Relaxed structures from a DFT study of these cases:
- the Ti-S pair (Ti on Cu's site and S on Cu's site) in Cu (Fm-3m); 108-site supercell
- Ti on Cu's site in Cu (Fm-3m); 108-site supercell
- S on Cu's site in Cu (Fm-3m); 108-site supercell

They can include metastable forms, forms that only their symmetry keeps from distorting, and reference structures, such as a clean host or a free molecule. Many lattices were held, and may come from another functional. Learned potentials proposed many of the starting structures, and made any amorphous part.

A supercell with Ti in place of Cu and S in place of Cu (106 Cu, 1 S and 1 Ti atoms), relaxed in r2SCAN:
108
Lattice="0 0 10.7158 10.7158 0 0 0 10.7158 0" pbc="T T T"
Cu 3.582 0.006 0
Cu 10.71 0.015 0
Cu 1.792 1.787 0
Cu 5.346 1.798 0
Cu 8.957 1.825 0
Cu 0.022 3.584 0
Cu 3.562 3.582 0
Cu 7.139 3.561 0
Cu 8.924 5.332 0
Cu 1.79 5.354 0
Cu 5.358 5.352 0
Cu 0.027 7.119 0
Cu 3.56 7.122 0
Cu 7.125 7.147 0
Cu 1.809 8.936 0
Cu 5.314 8.905 0
S 8.864 8.945 0
Ti 7.194 10.668 0
Cu 1.783 0.005 1.785
Cu 5.339 -0.001 1.815
Cu 0.015 1.803 1.8
Cu 3.569 1.792 1.791
Cu 7.145 1.806 1.815
Cu 1.793 3.574 1.789
Cu 5.351 3.574 1.791
Cu 8.935 3.579 1.801
Cu 0.006 5.355 1.789
Cu 3.569 5.35 1.789
Cu 7.138 5.359 1.786
Cu 1.789 7.137 1.789
Cu 5.34 7.129 1.801
Cu 8.933 7.114 1.821
Cu 0.03 8.927 1.82
Cu 3.564 8.925 1.801
Cu 8.971 0.053 1.903
Cu 7.093 8.89 1.903
Cu 0.03 0.006 3.603
Cu 3.556 0.008 3.584
Cu 7.136 0.009 3.59
Cu 1.795 1.797 3.576
Cu 5.346 1.798 3.581
Cu 8.938 1.82 3.608
Cu 0.014 3.579 3.577
Cu 3.568 3.576 3.574
Cu 7.136 3.588 3.584
Cu 5.347 5.349 3.576
Cu 8.936 5.347 3.581
Cu 1.79 5.353 3.574
Cu 0.01 7.134 3.574
Cu 3.564 7.13 3.577
Cu 7.137 7.114 3.604
Cu 1.798 8.924 3.582
Cu 5.325 8.922 3.607
Cu 8.943 8.918 3.62
Cu 1.799 0.008 5.358
Cu 5.343 0.012 5.358
Cu 8.933 0.013 5.358
Cu 0.018 1.802 5.358
Cu 3.567 1.8 5.358
Cu 7.132 1.801 5.358
Cu 1.795 3.578 5.358
Cu 5.344 3.577 5.358
Cu 8.936 3.588 5.358
Cu 3.566 5.349 5.358
Cu 7.136 5.345 5.358
Cu 0.013 5.353 5.358
Cu 1.791 7.131 5.358
Cu 5.341 7.126 5.358
Cu 8.94 7.118 5.358
Cu 0.026 8.919 5.358
Cu 3.557 8.924 5.358
Cu 7.131 8.928 5.358
Cu 0.03 0.006 7.112
Cu 3.556 0.008 7.132
Cu 7.136 0.009 7.126
Cu 1.795 1.797 7.14
Cu 5.346 1.798 7.135
Cu 8.938 1.82 7.108
Cu 0.014 3.579 7.139
Cu 3.568 3.576 7.141
Cu 7.136 3.588 7.132
Cu 5.347 5.349 7.14
Cu 8.936 5.347 7.135
Cu 1.79 5.353 7.142
Cu 0.01 7.134 7.141
Cu 3.564 7.13 7.139
Cu 7.137 7.114 7.112
Cu 1.798 8.924 7.134
Cu 5.325 8.922 7.109
Cu 8.943 8.918 7.096
Cu 8.971 0.053 8.813
Cu 7.093 8.89 8.813
Cu 1.783 0.005 8.93
Cu 5.339 -0.001 8.901
Cu 0.015 1.803 8.915
Cu 3.569 1.792 8.925
Cu 7.145 1.806 8.901
Cu 1.793 3.574 8.927
Cu 5.351 3.574 8.925
Cu 8.935 3.579 8.915
Cu 0.006 5.355 8.927
Cu 3.569 5.35 8.927
Cu 7.138 5.359 8.929
Cu 1.789 7.137 8.927
Cu 5.34 7.129 8.915
Cu 8.933 7.114 8.895
Cu 0.03 8.927 8.896
Cu 3.564 8.925 8.915

A supercell with Ti in place of Cu and S in place of Cu (106 Cu, 1 S and 1 Ti atoms), relaxed in r2SCAN:
108
Lattice="0 0 10.7158 10.7158 0 0 0 10.7158 0" pbc="T T T"
S 3.814 0 0
Ti 7.164 0 0
Cu 10.705 0 0
Cu 1.76 1.809 0
Cu 8.958 1.82 0
Cu 5.358 1.87 0
Cu 0.003 3.599 0
Cu 3.553 3.613 0
Cu 7.157 3.579 0
Cu 1.772 5.358 0
Cu 5.367 5.358 0
Cu 8.929 5.358 0
Cu 0.003 7.117 0
Cu 3.553 7.103 0
Cu 7.157 7.137 0
Cu 5.358 8.846 0
Cu 1.76 8.907 0
Cu 8.958 8.896 0
Cu 1.76 0 1.809
Cu 8.958 0 1.82
Cu 0.009 1.796 1.796
Cu 3.558 1.822 1.822
Cu 7.148 1.823 1.823
Cu 1.78 3.58 1.794
Cu 5.355 3.595 1.805
Cu 8.941 3.584 1.8
Cu 0 5.358 1.795
Cu 3.563 5.358 1.802
Cu 7.155 5.358 1.793
Cu 1.78 7.136 1.794
Cu 5.355 7.121 1.805
Cu 8.941 7.132 1.8
Cu 0.009 8.92 1.796
Cu 3.558 8.894 1.822
Cu 7.148 8.893 1.823
Cu 5.358 0 1.87
Cu 0.003 0 3.599
Cu 3.553 0 3.613
Cu 7.157 0 3.579
Cu 1.78 1.794 3.58
Cu 5.355 1.805 3.595
Cu 8.941 1.8 3.584
Cu 0.001 3.579 3.579
Cu 3.564 3.587 3.587
Cu 7.15 3.592 3.592
Cu 1.777 5.358 3.58
Cu 5.359 5.358 3.584
Cu 8.938 5.358 3.581
Cu 0.001 7.137 3.579
Cu 3.564 7.129 3.587
Cu 7.15 7.123 3.592
Cu 1.78 8.922 3.58
Cu 5.355 8.911 3.595
Cu 8.941 8.916 3.584
Cu 1.772 0 5.358
Cu 5.367 0 5.358
Cu 8.929 0 5.358
Cu 0 1.795 5.358
Cu 3.563 1.802 5.358
Cu 7.155 1.793 5.358
Cu 1.777 3.58 5.358
Cu 5.359 3.584 5.358
Cu 8.938 3.581 5.358
Cu -0.001 5.358 5.358
Cu 3.565 5.358 5.358
Cu 7.153 5.358 5.358
Cu 1.777 7.136 5.358
Cu 5.359 7.132 5.358
Cu 8.938 7.134 5.358
Cu 0 8.921 5.358
Cu 3.563 8.914 5.358
Cu 7.155 8.923 5.358
Cu 0.003 0 7.117
Cu 3.553 0 7.103
Cu 7.157 0 7.137
Cu 1.78 1.794 7.136
Cu 5.355 1.805 7.121
Cu 8.941 1.8 7.132
Cu 0.001 3.579 7.137
Cu 3.564 3.587 7.129
Cu 7.15 3.592 7.123
Cu 1.777 5.358 7.136
Cu 5.359 5.358 7.132
Cu 8.938 5.358 7.134
Cu 0.001 7.137 7.137
Cu 3.564 7.129 7.129
Cu 7.15 7.123 7.123
Cu 1.78 8.922 7.136
Cu 5.355 8.911 7.121
Cu 8.941 8.916 7.132
Cu 5.358 0 8.846
Cu 1.76 0 8.907
Cu 8.958 0 8.896
Cu 0.009 1.796 8.92
Cu 3.558 1.822 8.894
Cu 7.148 1.823 8.893
Cu 1.78 3.58 8.922
Cu 5.355 3.595 8.911
Cu 8.941 3.584 8.916
Cu 0 5.358 8.921
Cu 3.563 5.358 8.914
Cu 7.155 5.358 8.923
Cu 1.78 7.136 8.922
Cu 5.355 7.121 8.911
Cu 8.941 7.132 8.916
Cu 0.009 8.92 8.92
Cu 3.558 8.894 8.894
Cu 7.148 8.893 8.893

A supercell with Ti in place of Cu and S in place of Cu (106 Cu, 1 S and 1 Ti atoms), relaxed in r2SCAN:
108
Lattice="0 0 10.7158 10.7158 0 0 0 10.7158 0" pbc="T T T"
Cu 1.799 1.786 0.014
Cu 5.315 1.815 0.015
Cu 8.956 1.812 0.028
Cu 0.02 3.592 0.01
Cu 7.138 3.576 0.006
Cu 8.93 5.371 0.014
Cu 3.555 7.127 0
Cu 7.138 7.149 0.001
Cu 5.32 8.892 0.001
Cu 8.958 8.887 0.015
Cu 0.004 10.71 0.006
Cu 3.577 10.709 0.001
Ti 7.128 10.7 0.019
Cu 0.022 1.791 1.795
Cu 3.564 1.794 1.797
Cu 7.129 1.816 1.82
Cu 1.797 3.586 1.786
Cu 5.345 3.592 1.791
Cu 8.935 3.594 1.795
Cu 0.014 5.369 1.786
Cu 3.568 5.366 1.787
Cu 7.136 5.368 1.784
Cu 1.794 7.14 1.787
Cu 5.342 7.135 1.791
Cu 8.938 7.136 1.797
Cu 0.02 8.917 1.791
Cu 3.563 8.914 1.791
Cu 7.135 8.89 1.82
Cu 1.796 10.708 1.784
Cu 5.318 10.707 1.82
Cu 8.96 10.701 1.82
Cu 8.937 1.793 3.541
Cu 1.797 1.791 3.567
Cu 5.34 1.795 3.576
Cu 0.015 3.587 3.558
Cu 3.569 3.584 3.571
Cu 7.135 3.596 3.58
Cu 1.793 5.365 3.57
Cu 5.348 5.365 3.572
Cu 8.935 5.369 3.567
Cu 0.012 7.141 3.571
Cu 3.567 7.139 3.573
Cu 7.137 7.127 3.587
Cu 1.793 8.92 3.572
Cu 5.343 8.915 3.58
Cu 8.939 8.912 3.576
Cu 0.024 10.707 3.58
Cu 3.555 10.709 3.587
Cu 7.136 10.708 3.562
Cu 0.037 1.793 5.314
Cu 3.567 1.79 5.349
Cu 7.116 1.784 5.33
Cu 8.937 3.609 5.314
Cu 8.934 7.138 5.349
Cu 8.928 10.687 5.33
Cu 1.791 3.582 5.352
Cu 5.35 3.582 5.355
Cu 0.01 5.363 5.352
Cu 3.568 5.361 5.354
Cu 7.138 5.361 5.357
Cu 1.789 7.14 5.354
Cu 5.349 7.137 5.354
Cu 0.01 8.922 5.355
Cu 3.565 8.921 5.354
Cu 7.138 8.927 5.356
Cu 1.789 10.71 5.357
Cu 5.355 10.71 5.356
S 8.978 1.834 7.019
Cu 1.813 1.79 7.141
Cu 5.326 1.793 7.139
Cu 0.024 3.595 7.142
Cu 3.567 3.586 7.141
Cu 7.125 3.605 7.133
Cu 1.788 5.36 7.139
Cu 5.347 5.362 7.14
Cu 8.934 5.385 7.141
Cu 0.014 7.139 7.141
Cu 3.563 7.135 7.138
Cu 7.133 7.127 7.129
Cu 1.79 8.919 7.14
Cu 5.338 8.91 7.131
Cu 8.937 8.898 7.139
Cu 0.034 10.697 7.133
Cu 3.555 10.705 7.129
Cu 7.12 10.692 7.156
Cu 3.561 1.794 8.933
Cu 7.127 1.814 8.933
Cu 1.788 3.579 8.93
Cu 5.351 3.583 8.927
Cu 0.007 5.36 8.93
Cu 3.567 5.362 8.927
Cu 7.142 5.362 8.933
Cu 1.79 7.139 8.927
Cu 5.346 7.134 8.924
Cu 8.937 7.133 8.933
Cu 0.011 8.923 8.927
Cu 3.563 8.918 8.924
Cu 7.14 8.898 8.903
Cu 1.79 10.714 8.933
Cu 5.326 10.712 8.903
Cu 8.957 10.699 8.933
Cu 0.035 1.792 8.96
Cu 8.936 3.607 8.96
Cu 3.559 3.595 10.715
Cu 1.791 5.363 10.715
Cu 5.355 5.365 10.715
Cu 0.023 7.131 10.715
Cu 1.793 8.927 10.715
